Relaxed structures: Fm-3m CaS(100) on Pnma Sb2S3(100)

8 cells of CaS(100) on 3 of Sb2S3(100), with [010] along [001]; the film is strained by +1.3% and −1.3% in the plane and +0.3% along its normal. The learned potential PET-MAD placed the film on the substrate, for up to three pairs of terminations. DFT then relaxed up to 6 Å on each side of the interface, with the rest of the substrate held and the rest of the film rigid, and the same atoms of each slab alone.

The interface (56 Ca, 128 S and 48 Sb atoms), relaxed in r2SCAN+rVV10:
232
Lattice="0 11.2201 0 -11.5166 0 0 0 0 56" pbc="T T F"
S -10.566 2.081 7.209
S -6.727 2.081 7.209
S -2.888 2.081 7.209
Sb -8.645 0.428 7.899
Sb -4.806 0.428 7.899
Sb -0.967 0.428 7.899
S -8.645 4.945 7.95
S -4.807 4.945 7.95
S -0.968 4.945 7.95
S -10.561 9.772 9.026
S -6.722 9.772 9.026
S -2.883 9.772 9.026
Sb -10.565 3.829 9.137
Sb -6.726 3.829 9.137
Sb -2.887 3.829 9.137
Sb -8.642 7.598 9.887
Sb -4.803 7.598 9.887
Sb -0.964 7.598 9.887
S -8.642 1.307 10.169
S -4.803 1.307 10.169
S -0.964 1.307 10.169
S -10.562 6.249 10.921
S -6.724 6.249 10.921
S -2.885 6.249 10.921
Sb -10.568 10.801 11.262
Sb -6.729 10.801 11.262
Sb -2.89 10.801 11.262
S -8.643 9.023 11.938
S -4.805 9.023 11.938
S -0.966 9.023 11.938
S -10.557 3.47 12.94
S -6.718 3.47 12.94
S -2.879 3.47 12.94
Sb -8.637 5.224 13.592
Sb -4.799 5.224 13.592
Sb -0.96 5.224 13.592
S -8.637 0.681 13.864
S -4.799 0.681 13.864
S -0.96 0.681 13.864
S -10.557 6.979 14.712
S -6.718 6.979 14.712
S -2.879 6.979 14.712
Sb -10.557 1.948 14.957
Sb -6.718 1.948 14.957
Sb -2.879 1.948 14.957
Sb -8.637 9.272 15.613
Sb -4.799 9.272 15.613
Sb -0.96 9.272 15.613
S -8.637 4.241 15.858
S -4.799 4.241 15.858
S -0.96 4.241 15.858
S -10.557 10.539 16.706
S -6.718 10.539 16.706
S -2.879 10.539 16.706
Sb -10.557 5.997 16.978
Sb -6.718 5.997 16.978
Sb -2.879 5.997 16.978
S -8.637 7.751 17.631
S -4.799 7.751 17.631
S -0.96 7.751 17.631
S -10.557 2.14 18.661
S -6.718 2.14 18.661
S -2.879 2.14 18.661
Sb -8.637 0.387 19.314
Sb -4.799 0.387 19.314
Sb -0.96 0.387 19.314
S -8.637 4.929 19.585
S -4.799 4.929 19.585
S -0.96 4.929 19.585
S -10.557 9.851 20.434
S -6.718 9.851 20.434
S -2.879 9.851 20.434
Sb -10.557 3.662 20.679
Sb -6.718 3.662 20.679
Sb -2.879 3.662 20.679
Sb -8.637 7.558 21.335
Sb -4.799 7.558 21.335
Sb -0.96 7.558 21.335
S -8.637 1.369 21.579
S -4.799 1.369 21.579
S -0.96 1.369 21.579
S -10.557 6.291 22.428
S -6.718 6.291 22.428
S -2.879 6.291 22.428
Sb -10.557 10.834 22.7
Sb -6.718 10.834 22.7
Sb -2.879 10.834 22.7
S -8.637 9.08 23.352
S -4.799 9.08 23.352
S -0.96 9.08 23.352
S -10.529 3.433 24.343
S -2.893 3.434 24.35
S -6.713 3.453 24.405
Sb -0.95 5.154 24.941
Sb -8.611 5.275 25.054
Sb -4.807 5.28 25.064
S -0.957 0.711 25.283
S -8.596 0.654 25.381
S -4.828 0.651 25.394
S -10.565 6.968 26.08
S -2.859 6.96 26.086
S -6.713 6.905 26.187
Sb -10.559 1.973 26.384
Sb -6.715 2.028 26.424
Sb -2.865 1.982 26.393
Sb -0.958 9.407 26.978
Sb -8.62 9.447 27.106
Sb -4.803 9.461 27.113
S -0.948 4.197 27.237
S -8.697 4.216 27.285
S -4.731 4.21 27.287
S -10.559 10.588 28.201
S -2.867 10.587 28.221
Sb -10.58 5.986 28.316
Sb -2.841 6 28.335
S -6.713 10.521 28.401
Sb -6.715 6.047 28.549
S -0.957 7.838 28.923
S -8.638 7.674 29.037
S -4.785 7.659 29.043
S -9.66 3.853 31.603
S -3.918 3.853 31.607
Ca -9.679 1.013 31.747
S -6.79 1.038 31.709
S -1.029 1.019 31.662
S -6.783 6.591 31.748
Ca -1.031 9.413 31.678
Ca -6.788 9.461 31.666
Ca -3.899 1.016 31.752
Ca -6.788 3.796 31.796
Ca -1.031 3.79 31.794
S -1.035 6.548 31.791
Ca -9.661 6.681 31.824
Ca -3.915 6.682 31.831
S -9.679 9.467 31.798
S -3.899 9.474 31.803
Ca -6.789 1.006 34.538
Ca -1.03 0.998 34.527
Ca -9.668 3.825 34.53
Ca -3.909 3.826 34.532
S -6.789 9.431 34.543
S -9.67 1.041 34.554
S -3.908 1.042 34.556
S -6.789 3.824 34.564
S -1.03 3.809 34.566
S -9.662 6.623 34.584
Ca -6.788 6.638 34.575
S -3.915 6.625 34.589
Ca -1.03 6.629 34.578
Ca -9.669 9.449 34.561
S -1.03 9.425 34.552
Ca -3.909 9.45 34.563
Ca -9.668 1.02 37.396
S -6.789 1.02 37.396
Ca -3.91 1.02 37.396
S -1.03 1.02 37.396
S -9.668 3.825 37.396
Ca -6.789 3.825 37.396
S -3.91 3.825 37.396
Ca -1.03 3.825 37.396
Ca -9.668 6.63 37.396
S -6.789 6.63 37.396
Ca -3.91 6.63 37.396
S -1.03 6.63 37.396
S -9.668 9.435 37.396
Ca -6.789 9.435 37.396
S -3.91 9.435 37.396
Ca -1.03 9.435 37.396
S -9.668 1.02 40.245
Ca -6.789 1.02 40.245
S -3.91 1.02 40.245
Ca -1.03 1.02 40.245
Ca -9.668 3.825 40.245
S -6.789 3.825 40.245
Ca -3.91 3.825 40.245
S -1.03 3.825 40.245
S -9.668 6.63 40.245
Ca -6.789 6.63 40.245
S -3.91 6.63 40.245
Ca -1.03 6.63 40.245
Ca -9.668 9.435 40.245
S -6.789 9.435 40.245
Ca -3.91 9.435 40.245
S -1.03 9.435 40.245
Ca -9.668 1.02 43.095
S -6.789 1.02 43.095
Ca -3.91 1.02 43.095
S -1.03 1.02 43.095
S -9.668 3.825 43.095
Ca -6.789 3.825 43.095
S -3.91 3.825 43.095
Ca -1.03 3.825 43.095
Ca -9.668 6.63 43.095
S -6.789 6.63 43.095
Ca -3.91 6.63 43.095
S -1.03 6.63 43.095
S -9.668 9.435 43.095
Ca -6.789 9.435 43.095
S -3.91 9.435 43.095
Ca -1.03 9.435 43.095
S -9.666 1.021 45.917
S -3.908 1.021 45.917
S -6.787 3.826 45.917
S -1.028 3.826 45.917
S -9.666 6.631 45.917
S -3.908 6.631 45.917
S -6.787 9.436 45.917
S -1.028 9.436 45.917
Ca -6.784 1.02 45.952
Ca -1.025 1.02 45.952
Ca -9.663 3.825 45.952
Ca -3.905 3.825 45.952
Ca -6.784 6.63 45.952
Ca -1.025 6.63 45.952
Ca -9.663 9.435 45.952
Ca -3.905 9.435 45.952
Ca -9.663 1.019 48.71
Ca -3.904 1.019 48.71
Ca -6.783 3.824 48.71
Ca -1.025 3.824 48.71
Ca -9.663 6.629 48.71
Ca -3.904 6.629 48.71
Ca -6.783 9.434 48.71
Ca -1.025 9.434 48.71
S -6.784 1.021 48.793
S -1.026 1.021 48.793
S -9.663 3.826 48.793
S -3.905 3.826 48.793
S -6.784 6.631 48.793
S -1.026 6.631 48.793
S -9.663 9.436 48.793
S -3.905 9.436 48.793

The strained slab of Fm-3m CaS(100) alone (56 Ca and 56 S atoms), relaxed in r2SCAN+rVV10:
112
Lattice="0 11.2201 0 -11.5166 0 0 0 0 30.24" pbc="T T F"
S -6.789 1.011 6.572
S -1.031 1.011 6.572
S -9.668 3.816 6.572
S -3.91 3.816 6.572
S -6.789 6.621 6.572
S -1.031 6.621 6.572
S -9.668 9.426 6.572
S -3.91 9.427 6.572
Ca -9.668 1.011 6.666
Ca -3.91 1.011 6.666
Ca -6.789 3.816 6.666
Ca -1.031 3.816 6.666
Ca -9.668 6.621 6.666
Ca -3.91 6.621 6.666
Ca -6.788 9.426 6.666
Ca -1.03 9.426 6.666
S -9.669 1.012 9.443
Ca -6.79 1.011 9.421
S -3.911 1.012 9.443
Ca -1.032 1.011 9.421
Ca -9.669 3.817 9.421
S -6.79 3.817 9.443
Ca -3.911 3.816 9.421
S -1.032 3.817 9.443
S -9.669 6.622 9.443
Ca -6.79 6.621 9.421
S -3.911 6.622 9.443
Ca -1.032 6.621 9.421
Ca -9.669 9.426 9.421
S -6.79 9.427 9.443
Ca -3.91 9.427 9.421
S -1.032 9.427 9.443
Ca -9.67 1.012 12.272
S -6.791 1.012 12.272
Ca -3.912 1.012 12.272
S -1.033 1.012 12.272
S -9.67 3.817 12.272
Ca -6.791 3.817 12.272
S -3.912 3.817 12.272
Ca -1.033 3.817 12.272
Ca -9.67 6.622 12.272
S -6.791 6.622 12.272
Ca -3.912 6.622 12.272
S -1.033 6.622 12.272
S -9.67 9.427 12.272
Ca -6.791 9.427 12.272
S -3.912 9.427 12.272
Ca -1.033 9.427 12.272
S -9.67 1.012 15.121
Ca -6.791 1.012 15.121
S -3.912 1.012 15.121
Ca -1.033 1.012 15.121
Ca -9.67 3.817 15.121
S -6.791 3.817 15.121
Ca -3.912 3.817 15.121
S -1.033 3.817 15.121
S -9.67 6.622 15.121
Ca -6.791 6.622 15.121
S -3.912 6.622 15.121
Ca -1.033 6.622 15.121
Ca -9.67 9.427 15.121
S -6.791 9.427 15.121
Ca -3.912 9.427 15.121
S -1.033 9.427 15.121
Ca -9.67 1.012 17.971
S -6.791 1.012 17.971
Ca -3.912 1.012 17.971
S -1.033 1.012 17.971
S -9.67 3.817 17.971
Ca -6.791 3.817 17.971
S -3.912 3.817 17.971
Ca -1.033 3.817 17.971
Ca -9.67 6.622 17.971
S -6.791 6.622 17.971
Ca -3.912 6.622 17.971
S -1.033 6.622 17.971
S -9.67 9.427 17.971
Ca -6.791 9.427 17.971
S -3.912 9.427 17.971
Ca -1.033 9.427 17.971
S -9.668 1.012 20.793
Ca -6.786 1.012 20.828
S -3.91 1.012 20.793
Ca -1.028 1.012 20.828
Ca -9.665 3.817 20.828
S -6.789 3.817 20.793
Ca -3.907 3.817 20.828
S -1.031 3.817 20.793
S -9.668 6.622 20.793
Ca -6.786 6.622 20.828
S -3.91 6.622 20.793
Ca -1.028 6.622 20.828
Ca -9.665 9.427 20.828
S -6.789 9.428 20.793
Ca -3.907 9.427 20.828
S -1.031 9.428 20.793
Ca -9.665 1.011 23.586
Ca -3.907 1.011 23.586
Ca -6.786 3.816 23.586
Ca -1.027 3.816 23.586
Ca -9.665 6.621 23.586
Ca -3.907 6.621 23.586
Ca -6.786 9.426 23.586
Ca -1.027 9.426 23.586
S -6.786 1.012 23.669
S -1.028 1.012 23.669
S -9.665 3.817 23.669
S -3.907 3.817 23.669
S -6.786 6.622 23.669
S -1.028 6.622 23.669
S -9.665 9.427 23.669
S -3.907 9.427 23.669
